Relaxed structures from a DFT study of AlH(CH3)F adsorbed on Al-terminated Al3Ta(110)

They can include metastable forms and reference structures, such as a clean host or a free molecule. Learned potentials proposed many of the starting structures, and made any amorphous part.

A slab (Al67CFH4Ta18), relaxed in rev-vdW-DF2 with the first 48 atoms held:
91
Lattice="10.8783 0 0 -2.7196 12.8247 0 0 0 25" pbc="T T F"
Al 1.36 2.138 6
Al 4.079 2.138 6
Al 6.799 2.138 6
Al 9.518 2.138 6
Al -1.36 6.412 6
Al 1.36 6.412 6
Al 4.079 6.412 6
Al 6.799 6.412 6
Al -1.36 10.687 6
Al 1.36 10.687 6
Al 4.079 10.687 6
Al 6.799 10.687 6
Al 0 0 7.36
Ta 2.72 0 7.36
Al 5.439 0 7.36
Ta 8.159 0 7.36
Ta 0 4.275 7.36
Al 2.72 4.275 7.36
Ta 5.439 4.275 7.36
Al 8.159 4.275 7.36
Al 0 8.55 7.36
Ta 2.72 8.55 7.36
Al 5.439 8.55 7.36
Ta 8.159 8.55 7.36
Al 1.36 2.138 8.72
Al 4.079 2.138 8.72
Al 6.799 2.138 8.72
Al 9.518 2.138 8.72
Al -1.36 6.412 8.72
Al 1.36 6.412 8.72
Al 4.079 6.412 8.72
Al 6.799 6.412 8.72
Al -1.36 10.687 8.72
Al 1.36 10.687 8.72
Al 4.079 10.687 8.72
Al 6.799 10.687 8.72
Ta 0 0 10.079
Al 2.72 0 10.079
Ta 5.439 0 10.079
Al 8.159 0 10.079
Al 0 4.275 10.079
Ta 2.72 4.275 10.079
Al 5.439 4.275 10.079
Ta 8.159 4.275 10.079
Ta 0 8.55 10.079
Al 2.72 8.55 10.079
Ta 5.439 8.55 10.079
Al 8.159 8.55 10.079
Al 1.362 2.14 11.412
Al 4.081 2.142 11.42
Al 6.801 2.133 11.417
Al 9.521 2.135 11.414
Al 1.361 6.413 11.386
Al 4.079 6.415 11.437
Al 6.794 6.41 11.4
Al 9.516 6.409 11.409
Al -1.362 10.69 11.411
Al 1.36 10.685 11.391
Al 4.078 10.685 11.444
Al 6.796 10.693 11.401
Ta 2.723 0.004 12.788
Ta 0.003 4.271 12.788
Ta 5.445 4.293 12.805
Ta 2.694 8.544 12.783
Ta 8.152 8.549 12.777
Ta 5.449 12.814 12.795
Al 0.008 0.006 13.001
Al 2.728 4.299 13.041
Al 8.166 4.265 12.999
Al -0.027 8.553 12.963
Al 5.427 8.556 12.962
Al 2.727 12.814 13.052
Al 1.325 6.421 13.985
Al 6.833 6.406 14.02
Al 9.517 6.413 14.048
Al 1.332 10.689 13.995
Al 6.827 10.694 14.025
Al 1.364 2.142 14.051
Al 4.086 2.146 14.058
Al 6.798 2.14 14.06
Al 9.514 2.125 14.051
Al -1.362 10.685 14.051
Al 4.118 6.425 14.164
Al 4.118 10.69 14.19
Al 2.965 8.662 15.557
H 4.084 10.059 15.829
F 4.039 7.174 15.905
H 0.877 8.158 16.995
C 1.757 8.814 17.102
H 1.385 9.843 17.237
H 2.277 8.528 18.031

A slab (Al67CFH4Ta18), relaxed in rev-vdW-DF2 with the first 48 atoms held:
91
Lattice="10.8783 0 0 -2.7196 12.8247 0 0 0 25" pbc="T T F"
Al 1.36 2.138 6
Al 4.079 2.138 6
Al 6.799 2.138 6
Al 9.518 2.138 6
Al -1.36 6.412 6
Al 1.36 6.412 6
Al 4.079 6.412 6
Al 6.799 6.412 6
Al -1.36 10.687 6
Al 1.36 10.687 6
Al 4.079 10.687 6
Al 6.799 10.687 6
Al 0 0 7.36
Ta 2.72 0 7.36
Al 5.439 0 7.36
Ta 8.159 0 7.36
Ta 0 4.275 7.36
Al 2.72 4.275 7.36
Ta 5.439 4.275 7.36
Al 8.159 4.275 7.36
Al 0 8.55 7.36
Ta 2.72 8.55 7.36
Al 5.439 8.55 7.36
Ta 8.159 8.55 7.36
Al 1.36 2.138 8.72
Al 4.079 2.138 8.72
Al 6.799 2.138 8.72
Al 9.518 2.138 8.72
Al -1.36 6.412 8.72
Al 1.36 6.412 8.72
Al 4.079 6.412 8.72
Al 6.799 6.412 8.72
Al -1.36 10.687 8.72
Al 1.36 10.687 8.72
Al 4.079 10.687 8.72
Al 6.799 10.687 8.72
Ta 0 0 10.079
Al 2.72 0 10.079
Ta 5.439 0 10.079
Al 8.159 0 10.079
Al 0 4.275 10.079
Ta 2.72 4.275 10.079
Al 5.439 4.275 10.079
Ta 8.159 4.275 10.079
Ta 0 8.55 10.079
Al 2.72 8.55 10.079
Ta 5.439 8.55 10.079
Al 8.159 8.55 10.079
Al 1.358 2.141 11.396
Al 4.081 2.143 11.399
Al 6.8 2.132 11.421
Al 9.515 2.132 11.422
Al -1.361 6.412 11.415
Al 1.361 6.417 11.411
Al 4.078 6.417 11.411
Al 6.801 6.41 11.416
Al -1.36 10.685 11.416
Al 1.36 10.685 11.415
Al 4.078 10.69 11.4
Al 6.801 10.69 11.403
Ta 8.161 0.01 12.823
Ta 0.006 4.268 12.788
Ta 5.43 4.272 12.776
Ta 2.719 8.549 12.789
Ta 8.16 8.545 12.795
Ta -0.001 12.822 12.778
Al 0.011 0.017 12.979
Al 5.431 0.023 12.992
Al 8.159 4.239 13.034
Al 2.721 4.293 12.984
Al 0 8.549 13.011
Al 5.44 8.54 13.02
Al 1.401 2.155 14.014
Al 4.047 2.155 14.02
Al 1.359 6.407 14.05
Al 4.084 6.405 14.05
Al 4.065 10.677 14.016
Al 6.812 10.685 14.022
Al 6.713 2.18 14.13
Al 9.606 2.164 14.124
Al -1.359 6.403 14.052
Al 6.797 6.4 14.053
Al -1.355 10.69 14.054
Al 1.358 10.691 14.053
Al 8.037 0.422 15.603
H 6.86 1.779 15.802
F 9.412 1.651 15.912
H 4.131 11.64 17.232
C 5.083 12.195 17.242
H 5.892 11.455 17.359
H 7.804 0.016 18.134
